Relaxed structures from a DFT study of SiMe3(NEt2) adsorbed on bare RuO2(110)

They can include metastable forms and reference structures, such as a clean host or a free molecule. Learned potentials proposed many of the starting structures, and made any amorphous part.

A slab (C7H19NO72Ru36Si, net moment 10.2 μB), relaxed in r2SCAN+rVV10 with the first 36 atoms held:
136
Lattice="11.253 0 0 -4.1649 10.4539 0 0 0 30" pbc="T T F"
O 0 0 5
O 8.683 1.742 5
O 6.114 3.484 5
O 3.544 5.227 5
O 0.975 6.969 5
O -1.594 8.711 5
O 2.367 0.725 6.229
Ru 4.341 0.871 6.229
Ru 9.967 0.871 6.229
O 6.316 1.017 6.229
O -0.202 2.467 6.229
Ru 1.772 2.613 6.229
Ru 7.398 2.613 6.229
O 3.747 2.759 6.229
O 8.481 4.21 6.229
Ru -0.797 4.356 6.229
Ru 4.829 4.356 6.229
O 1.177 4.501 6.229
O 5.911 5.952 6.229
Ru 2.26 6.098 6.229
Ru 7.886 6.098 6.229
O -1.392 6.244 6.229
O 3.342 7.694 6.229
Ru -0.31 7.84 6.229
Ru 5.316 7.84 6.229
O 7.29 7.986 6.229
O 0.773 9.436 6.229
Ru -2.879 9.582 6.229
Ru 2.747 9.582 6.229
O 4.721 9.728 6.229
O 0 0 7.457
O 8.683 1.742 7.457
O 6.114 3.484 7.457
O 3.544 5.227 7.457
O 0.975 6.969 7.457
O -1.594 8.711 7.457
O 4.341 0.869 8.1
O 1.769 2.613 8.103
O -0.801 4.357 8.108
O 7.887 6.095 8.108
O 5.318 7.837 8.103
O 2.745 9.581 8.099
Ru 3.055 1.74 9.323
Ru 0.481 3.487 9.332
Ru -2.083 5.227 9.344
Ru 6.608 6.963 9.333
Ru 4.031 8.71 9.32
Ru 1.461 10.452 9.325
O 1.973 0.144 9.378
O 6.708 1.594 9.379
Ru 8.683 1.74 9.415
O -0.596 1.887 9.38
O 4.138 3.336 9.374
Ru 6.113 3.482 9.414
O 8.087 3.629 9.385
O 1.569 5.079 9.377
Ru 3.544 5.224 9.411
O 5.52 5.37 9.379
O -1 6.823 9.382
Ru 0.975 6.967 9.413
O 2.949 7.113 9.377
O 7.683 8.564 9.377
Ru -1.597 8.711 9.416
O 0.378 8.856 9.382
O 5.113 10.306 9.374
Ru 7.087 10.452 9.414
O 4.34 0.869 10.565
O 1.772 2.607 10.562
O -0.801 4.354 10.577
O 7.889 6.103 10.592
O 5.317 7.841 10.554
O 2.746 9.581 10.565
O 8.681 1.726 11.341
O 6.106 3.478 11.339
O 3.544 5.219 11.335
O 0.977 6.966 11.337
O -1.605 8.713 11.344
O 7.086 10.448 11.343
Ru 4.338 0.864 12.415
Ru 1.772 2.607 12.414
Ru 5.307 7.84 12.402
Ru 2.742 9.58 12.415
Ru -0.79 4.354 12.467
Ru 7.875 6.091 12.473
O 2.377 0.735 12.623
O 6.299 0.996 12.617
O -0.19 2.476 12.586
Ru 7.399 2.61 12.637
O 3.733 2.733 12.623
O 8.5 4.209 12.578
O 1.179 4.475 12.58
O 5.899 5.973 12.575
Ru 2.263 6.086 12.648
O -1.406 6.225 12.591
O 3.35 7.709 12.615
Ru -0.319 7.83 12.638
O 7.259 7.97 12.609
O 0.779 9.448 12.613
O 4.705 9.707 12.623
Ru 9.973 0.865 12.658
Ru 4.823 4.356 12.656
Ru -2.89 9.575 12.668
O 0 0.003 13.792
O 8.687 1.736 13.771
O 6.114 3.496 13.766
O 3.542 5.221 13.785
O 0.979 6.948 13.753
O -1.61 8.695 13.776
H -0.596 4.61 14.427
H 7.543 5.219 14.385
H 8.548 6.731 14.807
H 0.83 2.507 14.874
C 7.775 6.018 15.112
H 9.86 3.185 15.16
H 6.846 6.553 15.319
C -0.662 3.96 15.397
H 1.53 4.051 15.429
C 0.717 3.339 15.579
H 0.156 7.125 15.654
H 7.772 2.724 15.809
N -1.149 4.753 16.477
H 0.799 2.908 16.578
C 7.499 3.373 16.643
H 6.419 3.526 16.584
Si 8.377 5.01 16.608
C -0.199 7.084 16.682
H -1.185 7.551 16.722
H 0.772 5.224 17.156
C -0.233 5.649 17.192
H 0.478 7.681 17.298
H 7.724 2.847 17.574
H -0.527 5.642 18.246
C 8.015 5.952 18.175
H 8.447 6.953 18.196
H 6.932 6.057 18.275
H 8.372 5.405 19.05

A slab (C7H19NO72Ru36Si, net moment 10.2 μB), relaxed in r2SCAN+rVV10 with the first 36 atoms held:
136
Lattice="11.253 0 0 -4.1649 10.4539 0 0 0 30" pbc="T T F"
O 0 0 5
O 8.683 1.742 5
O 6.114 3.484 5
O 3.544 5.227 5
O 0.975 6.969 5
O -1.594 8.711 5
O 2.367 0.725 6.229
Ru 4.341 0.871 6.229
Ru 9.967 0.871 6.229
O 6.316 1.017 6.229
O -0.202 2.467 6.229
Ru 1.772 2.613 6.229
Ru 7.398 2.613 6.229
O 3.747 2.759 6.229
O 8.481 4.21 6.229
Ru -0.797 4.356 6.229
Ru 4.829 4.356 6.229
O 1.177 4.501 6.229
O 5.911 5.952 6.229
Ru 2.26 6.098 6.229
Ru 7.886 6.098 6.229
O -1.392 6.244 6.229
O 3.342 7.694 6.229
Ru -0.31 7.84 6.229
Ru 5.316 7.84 6.229
O 7.29 7.986 6.229
O 0.773 9.436 6.229
Ru -2.879 9.582 6.229
Ru 2.747 9.582 6.229
O 4.721 9.728 6.229
O 0 0 7.457
O 8.683 1.742 7.457
O 6.114 3.484 7.457
O 3.544 5.227 7.457
O 0.975 6.969 7.457
O -1.594 8.711 7.457
O 4.342 0.871 8.106
O 1.774 2.61 8.105
O -0.798 4.356 8.102
O 7.884 6.099 8.1
O 5.316 7.84 8.099
O 2.744 9.584 8.103
Ru 5.619 0.004 9.333
Ru 3.057 1.74 9.339
Ru 0.492 3.48 9.326
Ru -2.083 5.227 9.322
Ru 6.6 6.969 9.325
Ru 4.031 8.711 9.321
Ru 11.252 -0.001 9.414
O 1.974 0.144 9.381
O 6.707 1.597 9.38
Ru 8.682 1.742 9.414
O -0.597 1.887 9.378
O 4.139 3.338 9.382
Ru 6.113 3.485 9.416
O 8.087 3.631 9.377
O 1.57 5.08 9.378
Ru 3.544 5.227 9.415
O 5.518 5.373 9.38
O -1 6.823 9.378
Ru 0.974 6.969 9.414
O 2.948 7.115 9.376
O 7.683 8.565 9.38
Ru -1.595 8.71 9.416
O 0.378 8.857 9.379
O 5.113 10.308 9.378
O 4.338 0.867 10.59
O 1.775 2.611 10.563
O -0.801 4.359 10.558
O 7.885 6.098 10.565
O 5.315 7.839 10.566
O 2.746 9.58 10.555
O 8.678 1.744 11.341
O 6.116 3.486 11.343
O 3.546 5.237 11.342
O 0.975 6.971 11.342
O -1.594 8.708 11.344
O 7.083 10.451 11.34
Ru -0.806 4.36 12.409
Ru 7.883 6.1 12.416
Ru 5.317 7.838 12.417
Ru 2.752 9.577 12.404
Ru 4.345 0.871 12.472
Ru 1.758 2.618 12.452
O 2.373 0.744 12.591
O 6.321 0.989 12.582
O -0.212 2.491 12.57
O 3.721 2.754 12.579
O 8.487 4.231 12.625
Ru 4.823 4.351 12.648
O 1.157 4.492 12.573
O 5.923 5.968 12.624
O -1.409 6.231 12.621
O 3.355 7.71 12.625
O 7.279 7.971 12.62
O 0.799 9.445 12.594
Ru -2.877 9.591 12.647
O 4.71 9.709 12.621
Ru 9.963 0.877 12.652
Ru 7.396 2.607 12.661
Ru 2.253 6.097 12.657
Ru -0.304 7.842 12.66
O -0.001 0.014 13.767
O 8.684 1.744 13.786
O 6.1 3.465 13.777
O 3.533 5.219 13.778
O 0.971 6.961 13.786
O -1.584 8.723 13.777
H 1.488 2.438 14.332
H 4.57 1.696 14.419
H 3.753 0.051 14.74
H 0.308 4.631 14.947
C 4.419 0.841 15.104
H 2.442 3.661 15.235
H 5.403 0.422 15.32
C 1.61 2.968 15.364
H -0.575 3.141 15.393
C 0.317 3.742 15.585
H -2.435 9.7 15.832
H 0.067 1.151 15.855
H 4.417 3.979 15.963
N 1.929 1.959 16.311
C 0.819 1.045 16.639
Si 3.632 1.685 16.611
H 0.279 4.092 16.619
H 7.337 9.445 16.741
C -2.99 10.023 16.714
C 4.479 3.329 16.838
H 5.542 3.155 17.023
H 0.35 1.364 17.579
H -2.42 9.77 17.605
H 4.07 3.866 17.697
H -0.287 10.021 17.92
C 3.914 0.636 18.128
H 4.909 0.863 18.52
H 3.191 0.859 18.916

A slab (C7H19NO72Ru36Si, net moment 10.2 μB), relaxed in r2SCAN+rVV10 with the first 36 atoms held:
136
Lattice="11.253 0 0 -4.1649 10.4539 0 0 0 30" pbc="T T F"
O 0 0 5
O 8.683 1.742 5
O 6.114 3.484 5
O 3.544 5.227 5
O 0.975 6.969 5
O -1.594 8.711 5
O 2.367 0.725 6.229
Ru 4.341 0.871 6.229
Ru 9.967 0.871 6.229
O 6.316 1.017 6.229
O -0.202 2.467 6.229
Ru 1.772 2.613 6.229
Ru 7.398 2.613 6.229
O 3.747 2.759 6.229
O 8.481 4.21 6.229
Ru -0.797 4.356 6.229
Ru 4.829 4.356 6.229
O 1.177 4.501 6.229
O 5.911 5.952 6.229
Ru 2.26 6.098 6.229
Ru 7.886 6.098 6.229
O -1.392 6.244 6.229
O 3.342 7.694 6.229
Ru -0.31 7.84 6.229
Ru 5.316 7.84 6.229
O 7.29 7.986 6.229
O 0.773 9.436 6.229
Ru -2.879 9.582 6.229
Ru 2.747 9.582 6.229
O 4.721 9.728 6.229
O 0 0 7.457
O 8.683 1.742 7.457
O 6.114 3.484 7.457
O 3.544 5.227 7.457
O 0.975 6.969 7.457
O -1.594 8.711 7.457
O 4.34 0.871 8.102
O 1.769 2.615 8.108
O -0.795 4.353 8.108
O 7.887 6.096 8.102
O 5.315 7.84 8.099
O 2.747 9.581 8.099
Ru 3.051 1.746 9.331
Ru 0.487 3.484 9.345
Ru -2.077 5.223 9.331
Ru 6.6 6.969 9.32
Ru 4.031 8.71 9.325
Ru 1.462 10.452 9.32
O 1.974 0.146 9.379
O 6.708 1.595 9.375
Ru 8.682 1.741 9.415
O -0.596 1.887 9.386
O 4.139 3.338 9.377
Ru 6.114 3.483 9.413
O 8.089 3.629 9.379
O 1.57 5.081 9.383
Ru 3.545 5.226 9.415
O 5.519 5.372 9.377
O -1 6.823 9.377
Ru 0.973 6.969 9.415
O 2.949 7.114 9.381
O 7.683 8.564 9.374
Ru -1.595 8.711 9.413
O 0.379 8.857 9.377
O 5.113 10.307 9.379
Ru -4.165 10.452 9.414
O 4.345 0.87 10.555
O 1.779 2.613 10.584
O -0.8 4.361 10.585
O 7.884 6.1 10.556
O 5.316 7.84 10.566
O 2.747 9.582 10.566
O 8.672 1.737 11.341
O 6.113 3.481 11.341
O 3.552 5.224 11.339
O 0.969 6.976 11.34
O -1.598 8.708 11.341
O 7.088 10.441 11.34
Ru 4.351 0.862 12.404
Ru 7.875 6.103 12.405
Ru 5.312 7.84 12.417
Ru 2.748 9.578 12.417
O -0.195 2.478 12.541
Ru 1.778 2.605 12.462
Ru -0.807 4.358 12.464
O 2.397 0.727 12.582
Ru 9.971 0.875 12.639
O 6.309 0.995 12.627
O 3.753 2.727 12.592
O 8.472 4.238 12.585
O 1.166 4.485 12.557
O 5.917 5.969 12.622
Ru 2.253 6.089 12.634
O -1.425 6.237 12.594
O 3.351 7.707 12.618
O 7.273 7.971 12.627
O 0.786 9.448 12.621
O 4.709 9.71 12.626
Ru 7.396 2.619 12.661
Ru 4.831 4.345 12.659
Ru -0.321 7.837 12.66
Ru -2.873 9.582 12.659
O 0.015 0.021 13.772
O 8.698 1.764 13.772
O 6.114 3.483 13.786
O 3.533 5.205 13.768
O 0.959 6.951 13.769
O -1.596 8.712 13.785
H 1.151 1.931 14.449
H -1.197 3.527 14.458
H 2.224 3.466 14.552
H -0.148 5.08 14.551
C 1.722 2.638 15.077
C -0.737 4.316 15.081
H 2.498 2.052 15.573
H -1.558 4.835 15.58
H 1.919 5.64 15.762
Si 0.441 3.393 16.237
H 10.293 1.403 16.375
H 3.877 4.315 16.516
H 4.184 6.042 16.694
C 2.096 5.502 16.833
C -0.495 2.054 17.121
C 3.574 5.212 17.058
N 1.219 4.446 17.34
H 1.822 6.457 17.298
H 0.16 1.439 17.741
H 9.963 2.454 17.753
H 3.794 5.066 18.118
H -1.172 5.155 18.594
H -0.029 6.496 18.687
C 0.895 4.53 18.756
H 0.638 3.533 19.124
C -0.246 5.495 19.064
H 1.794 4.834 19.304
H -0.417 5.569 20.14

A slab (C7H19NO72Ru36Si, net moment 10.2 μB), relaxed in r2SCAN+rVV10 with the first 36 atoms held:
136
Lattice="11.253 0 0 -4.1649 10.4539 0 0 0 30" pbc="T T F"
O 0 0 5
O 8.683 1.742 5
O 6.114 3.484 5
O 3.544 5.227 5
O 0.975 6.969 5
O -1.594 8.711 5
O 2.367 0.725 6.229
Ru 4.341 0.871 6.229
Ru 9.967 0.871 6.229
O 6.316 1.017 6.229
O -0.202 2.467 6.229
Ru 1.772 2.613 6.229
Ru 7.398 2.613 6.229
O 3.747 2.759 6.229
O 8.481 4.21 6.229
Ru -0.797 4.356 6.229
Ru 4.829 4.356 6.229
O 1.177 4.501 6.229
O 5.911 5.952 6.229
Ru 2.26 6.098 6.229
Ru 7.886 6.098 6.229
O -1.392 6.244 6.229
O 3.342 7.694 6.229
Ru -0.31 7.84 6.229
Ru 5.316 7.84 6.229
O 7.29 7.986 6.229
O 0.773 9.436 6.229
Ru -2.879 9.582 6.229
Ru 2.747 9.582 6.229
O 4.721 9.728 6.229
O 0 0 7.457
O 8.683 1.742 7.457
O 6.114 3.484 7.457
O 3.544 5.227 7.457
O 0.975 6.969 7.457
O -1.594 8.711 7.457
O 4.342 0.871 8.1
O 1.773 2.613 8.1
O -0.798 4.357 8.102
O 7.885 6.1 8.107
O 5.32 7.839 8.106
O 2.747 9.583 8.101
Ru 5.627 0 9.322
Ru 3.057 1.742 9.326
Ru 0.488 3.484 9.322
Ru 9.168 5.231 9.33
Ru 6.6 6.97 9.341
Ru 4.038 8.709 9.328
Ru 0 0.001 9.415
O 1.975 0.146 9.38
O 6.709 1.596 9.377
Ru 8.683 1.744 9.415
O -0.595 1.889 9.378
O 4.14 3.339 9.381
Ru 6.115 3.484 9.415
O 8.088 3.632 9.377
O 1.57 5.081 9.377
Ru 3.544 5.227 9.415
O 5.519 5.373 9.383
O -0.998 6.824 9.38
Ru 0.976 6.969 9.414
O 2.951 7.115 9.376
O 7.684 8.566 9.384
Ru -1.593 8.712 9.415
O 0.381 8.857 9.377
O 5.114 10.309 9.379
O 4.342 0.871 10.567
O 1.772 2.613 10.566
O -0.797 4.355 10.559
O 7.891 6.097 10.582
O 5.312 7.844 10.573
O 2.748 9.582 10.559
O -0.001 0.009 11.341
O 8.681 1.748 11.342
O 6.118 3.479 11.341
O 3.536 5.228 11.339
O 0.981 6.972 11.341
O -1.586 8.714 11.34
Ru 4.341 0.874 12.418
Ru 1.774 2.615 12.417
Ru -0.794 4.357 12.409
Ru 2.743 9.59 12.41
Ru 7.884 6.103 12.451
Ru 5.314 7.85 12.461
O 2.379 0.744 12.623
O 6.302 1.004 12.622
O -0.188 2.489 12.62
O 3.736 2.743 12.619
O 8.503 4.227 12.607
Ru 4.832 4.361 12.644
O 1.166 4.485 12.616
O 5.914 5.971 12.558
O -1.393 6.223 12.594
O 3.347 7.723 12.622
O 7.279 7.977 12.57
O 0.785 9.458 12.62
Ru -2.883 9.577 12.643
O 4.699 9.725 12.605
Ru 9.963 0.876 12.655
Ru 7.403 2.62 12.666
Ru 2.26 6.103 12.66
Ru -0.305 7.836 12.657
O 8.684 1.748 13.787
O 6.122 3.501 13.777
O 3.548 5.229 13.768
O 0.976 6.969 13.786
O -1.594 8.699 13.767
O 7.078 10.448 13.766
H 5.561 7.658 14.393
H 7.125 5.82 14.522
H -2.666 6.917 14.738
C 7.911 6.192 15.202
H 5.054 9.136 15.249
H 3.331 7.398 15.419
C 5.369 8.111 15.437
H 8.482 5.313 15.507
H 1.772 0.081 15.581
H 9.992 0.812 15.818
C 4.229 7.293 16.029
H 4.458 6.229 16.076
N 6.595 8.124 16.155
C 7.237 6.847 16.42
H -1.698 9.213 16.509
C -2.389 10.059 16.562
C 10.084 0.466 16.848
H 6.534 6.133 16.864
H 4.017 7.659 17.037
Si 7.146 9.534 17.057
H 9.089 0.195 17.21
H 8.019 7.014 17.164
H 2.172 0.315 17.294
H 10.424 1.315 17.449
C 7.189 9.062 18.874
H -3.308 8.309 19.104
H 6.222 8.68 19.211
H -3.828 9.945 19.475

A slab (C7H19NO72Ru36Si, net moment 9.4 μB), relaxed in r2SCAN+rVV10 with the first 36 atoms held:
136
Lattice="11.253 0 0 -4.1649 10.4539 0 0 0 30" pbc="T T F"
O 0 0 5
O 8.683 1.742 5
O 6.114 3.484 5
O 3.544 5.227 5
O 0.975 6.969 5
O -1.594 8.711 5
O 2.367 0.725 6.229
Ru 4.341 0.871 6.229
Ru 9.967 0.871 6.229
O 6.316 1.017 6.229
O -0.202 2.467 6.229
Ru 1.772 2.613 6.229
Ru 7.398 2.613 6.229
O 3.747 2.759 6.229
O 8.481 4.21 6.229
Ru -0.797 4.356 6.229
Ru 4.829 4.356 6.229
O 1.177 4.501 6.229
O 5.911 5.952 6.229
Ru 2.26 6.098 6.229
Ru 7.886 6.098 6.229
O -1.392 6.244 6.229
O 3.342 7.694 6.229
Ru -0.31 7.84 6.229
Ru 5.316 7.84 6.229
O 7.29 7.986 6.229
O 0.773 9.436 6.229
Ru -2.879 9.582 6.229
Ru 2.747 9.582 6.229
O 4.721 9.728 6.229
O 0 0 7.457
O 8.683 1.742 7.457
O 6.114 3.484 7.457
O 3.544 5.227 7.457
O 0.975 6.969 7.457
O -1.594 8.711 7.457
O 4.342 0.879 8.099
O 1.764 2.618 8.107
O -0.795 4.357 8.114
O 7.897 6.092 8.11
O 5.322 7.843 8.1
O 2.748 9.588 8.097
Ru 5.627 0.005 9.321
Ru 3.053 1.746 9.322
Ru 6.612 6.966 9.325
Ru 4.033 8.714 9.317
Ru -0.004 0.007 9.402
O 1.974 0.148 9.374
O 6.712 1.597 9.392
Ru 8.684 1.744 9.438
O -0.598 1.894 9.39
O 4.14 3.34 9.378
Ru 0.477 3.495 9.351
Ru 6.119 3.484 9.405
O 8.093 3.629 9.393
O 1.571 5.085 9.386
Ru -2.072 5.219 9.354
Ru 3.55 5.227 9.41
O 5.523 5.373 9.372
O -0.997 6.823 9.383
Ru 0.977 6.973 9.409
O 2.952 7.117 9.37
O 7.685 8.569 9.379
Ru -1.595 8.715 9.405
O 0.381 8.861 9.368
O 5.113 10.312 9.389
O 5.317 7.84 10.549
O 2.748 9.587 10.547
O 4.342 0.875 10.562
O 1.764 2.609 10.566
O -0.79 4.348 10.623
O 7.881 6.093 10.571
O 0.023 0.009 11.344
O 6.096 3.501 11.343
O 3.556 5.23 11.334
O 0.988 6.992 11.335
O -1.584 8.725 11.325
O 8.695 1.752 11.379
Ru 4.341 0.884 12.414
Ru 1.782 2.621 12.419
Ru 7.893 6.103 12.436
Ru 5.32 7.85 12.4
Ru 2.737 9.588 12.396
Ru -0.801 4.354 12.544
Ru 10.034 0.836 12.582
O 6.313 1.032 12.596
Ru 7.347 2.675 12.574
O 3.734 2.754 12.632
O 8.476 4.213 12.564
O 1.177 4.49 12.568
O 5.917 5.99 12.621
Ru 2.272 6.101 12.611
O -1.391 6.23 12.553
O 3.357 7.723 12.6
Ru -0.314 7.848 12.62
O 7.278 7.979 12.559
O 0.781 9.469 12.612
O 4.724 9.732 12.574
O 2.391 0.745 12.656
O -0.179 2.458 12.681
Ru 4.816 4.382 12.702
Ru -2.855 9.564 12.677
O 0.977 6.988 13.734
O 6.068 3.534 13.83
O 3.548 5.234 13.81
O -1.61 8.683 13.808
O -4.122 10.364 13.796
O 8.701 1.847 14.316
H 8.17 6.755 14.377
H 3.766 10.382 14.474
H 7.666 5 14.621
H 0.984 5.14 14.787
N -0.944 4.311 14.878
C 7.88 0.862 15.031
C 8.215 5.854 15.024
H -0.949 6.394 15.014
H 6.863 1.24 15.098
H 0.96 3.409 15.07
H 0.216 1.271 15.426
C 0.496 4.354 15.353
C -1.579 5.585 15.383
Si 9.535 2.809 15.51
H 7.645 6.175 15.899
H 8.292 0.673 16.02
C -0.459 1.638 16.202
H 7.269 3.499 16.273
H -1.489 5.591 16.47
H 10.297 0.753 16.604
C 8.218 3.251 16.754
C 0.72 4.644 16.836
H 0.119 2.081 17.011
H 0.631 5.709 17.047
H 1.74 4.348 17.085
H 8.044 2.415 17.434
H 8.521 4.103 17.365
H 0.045 4.108 17.506

A slab (C7H19NO72Ru36Si, net moment 9.4 μB), relaxed in r2SCAN+rVV10 with the first 36 atoms held:
136
Lattice="11.253 0 0 -4.1649 10.4539 0 0 0 30" pbc="T T F"
O 0 0 5
O 8.683 1.742 5
O 6.114 3.484 5
O 3.544 5.227 5
O 0.975 6.969 5
O -1.594 8.711 5
O 2.367 0.725 6.229
Ru 4.341 0.871 6.229
Ru 9.967 0.871 6.229
O 6.316 1.017 6.229
O -0.202 2.467 6.229
Ru 1.772 2.613 6.229
Ru 7.398 2.613 6.229
O 3.747 2.759 6.229
O 8.481 4.21 6.229
Ru -0.797 4.356 6.229
Ru 4.829 4.356 6.229
O 1.177 4.501 6.229
O 5.911 5.952 6.229
Ru 2.26 6.098 6.229
Ru 7.886 6.098 6.229
O -1.392 6.244 6.229
O 3.342 7.694 6.229
Ru -0.31 7.84 6.229
Ru 5.316 7.84 6.229
O 7.29 7.986 6.229
O 0.773 9.436 6.229
Ru -2.879 9.582 6.229
Ru 2.747 9.582 6.229
O 4.721 9.728 6.229
O 0 0 7.457
O 8.683 1.742 7.457
O 6.114 3.484 7.457
O 3.544 5.227 7.457
O 0.975 6.969 7.457
O -1.594 8.711 7.457
O 4.342 0.861 8.105
O 1.77 2.608 8.1
O -0.801 4.358 8.099
O 7.886 6.099 8.097
O 5.316 7.841 8.104
O 2.744 9.578 8.107
Ru 3.058 1.735 9.325
Ru 0.481 3.487 9.312
Ru 9.147 5.244 9.335
Ru 6.625 6.955 9.334
Ru 4.031 8.71 9.326
Ru 1.465 10.449 9.339
O 1.972 0.144 9.39
O 6.706 1.593 9.372
Ru 8.679 1.744 9.413
O -0.599 1.887 9.383
O 4.139 3.332 9.366
Ru 6.113 3.481 9.412
O 8.084 3.634 9.374
O 1.572 5.078 9.373
Ru 3.549 5.221 9.406
O 5.525 5.369 9.369
O -1.003 6.824 9.381
Ru 0.973 6.966 9.41
O 2.95 7.111 9.383
O 7.685 8.563 9.382
Ru -1.596 8.711 9.434
O 0.381 8.855 9.393
O 5.11 10.309 9.379
Ru 7.085 10.451 9.416
O 1.765 2.616 10.543
O 4.345 0.871 10.569
O -0.81 4.366 10.554
O 7.887 6.101 10.581
O 5.331 7.836 10.551
O 2.755 9.582 10.582
O 8.659 1.749 11.34
O 6.108 3.478 11.34
O 3.567 5.205 11.328
O 0.975 6.94 11.343
O -1.605 8.701 11.361
O 7.053 10.444 11.358
Ru 4.313 0.868 12.433
Ru 1.736 2.616 12.39
Ru -0.822 4.365 12.4
Ru 5.328 7.825 12.396
O 2.337 0.738 12.511
O 0.766 9.439 12.535
Ru 2.738 9.561 12.453
O 6.28 0.986 12.586
O -0.226 2.496 12.61
O 3.699 2.736 12.575
O 1.148 4.478 12.61
O 3.375 7.681 12.564
Ru -0.273 7.822 12.6
Ru -2.914 9.606 12.609
O 4.705 9.689 12.622
Ru 9.928 0.875 12.683
Ru 7.377 2.597 12.667
O 8.482 4.217 12.667
Ru 4.821 4.337 12.665
O 5.915 5.96 12.656
Ru 2.287 6.067 12.65
Ru 7.884 6.098 12.651
O -1.393 6.247 12.66
O 7.288 7.99 12.657
O 1.045 6.944 13.732
O 11.213 0.063 13.775
O 8.633 1.714 13.812
O 6.072 3.432 13.797
O 3.541 5.187 13.799
O -1.492 8.818 13.941
H 2.399 9.937 14.48
H 4.575 1.063 14.554
C 7.841 6.063 14.727
H 2.85 1.487 14.834
H 2.761 8.209 14.917
H 7.189 5.241 15.025
H 8.852 5.899 15.105
H 7.454 7.016 15.089
C 3.672 0.857 15.172
C 2.689 9.23 15.287
Si -1.02 9.519 15.387
H 3.663 9.571 15.641
H -0.595 6.866 15.924
H -3.392 9.874 15.938
H 3.988 1.257 16.141
N 0.336 8.726 16.074
H 1.12 6.785 16.198
C 1.618 9.341 16.381
C 0.216 7.329 16.494
C -2.531 9.45 16.461
H 1.488 10.393 16.641
H -2.773 8.416 16.718
H 2.023 8.862 17.279
H -2.378 10.001 17.392
C -0.043 7.164 17.987
H -0.102 6.105 18.249
H -0.981 7.641 18.274
H 0.756 7.607 18.584

A slab (C7H19NO72Ru36Si, net moment 3.3 μB), relaxed in rev-vdW-DF2 with the first 36 atoms held:
136
Lattice="11.316 0 0 -4.1882 10.5124 0 0 0 30.168" pbc="T T F"
O 0 0 5.028
O 8.732 1.752 5.028
O 6.148 3.503 5.028
O 3.564 5.256 5.028
O 0.981 7.008 5.028
O -1.603 8.76 5.028
O 2.38 0.729 6.264
Ru 4.365 0.876 6.264
Ru 10.023 0.876 6.264
O 6.351 1.023 6.264
O -0.203 2.481 6.264
Ru 1.782 2.628 6.264
Ru 7.439 2.628 6.264
O 3.768 2.775 6.264
O 8.528 4.234 6.264
Ru -0.802 4.38 6.264
Ru 4.856 4.38 6.264
O 1.184 4.526 6.264
O 5.944 5.985 6.264
Ru 2.273 6.132 6.264
Ru 7.93 6.132 6.264
O -1.4 6.279 6.264
O 3.361 7.737 6.264
Ru -0.312 7.884 6.264
Ru 5.346 7.884 6.264
O 7.331 8.031 6.264
O 0.777 9.489 6.264
Ru -2.895 9.636 6.264
Ru 2.762 9.636 6.264
O 4.747 9.783 6.264
O 0 0 7.499
O 8.732 1.752 7.499
O 6.148 3.503 7.499
O 3.564 5.256 7.499
O 0.981 7.008 7.499
O -1.603 8.76 7.499
O 4.364 0.872 8.157
O 1.78 2.628 8.159
O -0.806 4.379 8.163
O 7.932 6.131 8.163
O 5.347 7.88 8.159
O 2.761 9.637 8.156
O 1.978 0.138 9.43
O 6.749 1.612 9.428
Ru 3.073 1.75 9.371
Ru 8.731 1.75 9.449
O -0.604 1.89 9.431
O 4.168 3.361 9.425
Ru 0.484 3.506 9.378
O 8.126 3.644 9.433
O 1.581 5.116 9.426
Ru -2.094 5.256 9.386
Ru 3.564 5.254 9.446
O 5.547 5.393 9.429
O -0.999 6.867 9.429
Ru 6.644 7.003 9.377
O 2.959 7.147 9.427
O 7.73 8.62 9.428
Ru 4.053 8.76 9.369
O 0.377 8.897 9.431
O 5.148 10.371 9.426
Ru 1.469 10.511 9.373
Ru 6.147 3.503 9.464
Ru 0.98 7.006 9.462
Ru -1.605 8.759 9.45
Ru 7.127 10.511 9.464
O 4.367 0.876 10.6
O 1.781 2.621 10.597
O -0.804 4.382 10.61
O 7.932 6.136 10.62
O 5.347 7.888 10.59
O 2.759 9.633 10.6
O 8.729 1.739 11.378
O 6.142 3.499 11.397
O 3.561 5.249 11.374
O 0.978 7.003 11.391
O -1.611 8.755 11.382
O 7.127 10.504 11.399
Ru 4.363 0.872 12.476
Ru 1.778 2.617 12.474
Ru -0.793 4.378 12.529
Ru 7.918 6.12 12.525
Ru 5.341 7.884 12.463
Ru 2.754 9.628 12.477
O 2.398 0.738 12.63
O 6.336 0.992 12.627
O -0.197 2.498 12.603
O 3.745 2.749 12.631
O 8.555 4.232 12.603
O 1.184 4.491 12.611
O 5.934 6.01 12.597
O -1.423 6.255 12.624
O 3.379 7.751 12.621
O 7.307 8.005 12.624
O 0.781 9.508 12.625
O 4.721 9.761 12.629
Ru 10.002 0.886 12.693
Ru 7.457 2.612 12.684
Ru 4.828 4.393 12.696
Ru 2.299 6.103 12.69
Ru -0.338 7.883 12.685
Ru -2.885 9.613 12.702
O 6.151 3.512 13.744
O 0.982 6.994 13.727
O -0.002 0.002 13.751
O 8.728 1.75 13.87
O 3.561 5.25 13.884
O -1.613 8.738 13.865
H 7.673 5.281 14.414
H -0.637 4.568 14.494
H 0.779 2.485 14.92
H -2.713 6.841 14.899
C 7.844 6.088 15.166
H 9.854 3.166 15.264
H 6.878 6.582 15.353
C -0.708 3.932 15.496
H 1.493 3.999 15.572
C 0.663 3.285 15.671
H 0.509 6.915 15.762
H 7.738 2.79 15.937
N -1.171 4.755 16.566
H 0.725 2.797 16.655
H 6.389 3.667 16.672
Si 8.414 5.084 16.685
H -0.882 7.554 16.663
C 7.47 3.475 16.755
C 0.046 6.969 16.757
C -0.216 5.576 17.326
H 0.734 5.028 17.411
H 0.728 7.523 17.421
H 7.662 2.962 17.71
C 8.091 6.112 18.217
H -2.741 7.098 18.183
H 7.005 6.278 18.302
H -0.605 5.663 18.353
H 8.418 5.594 19.131
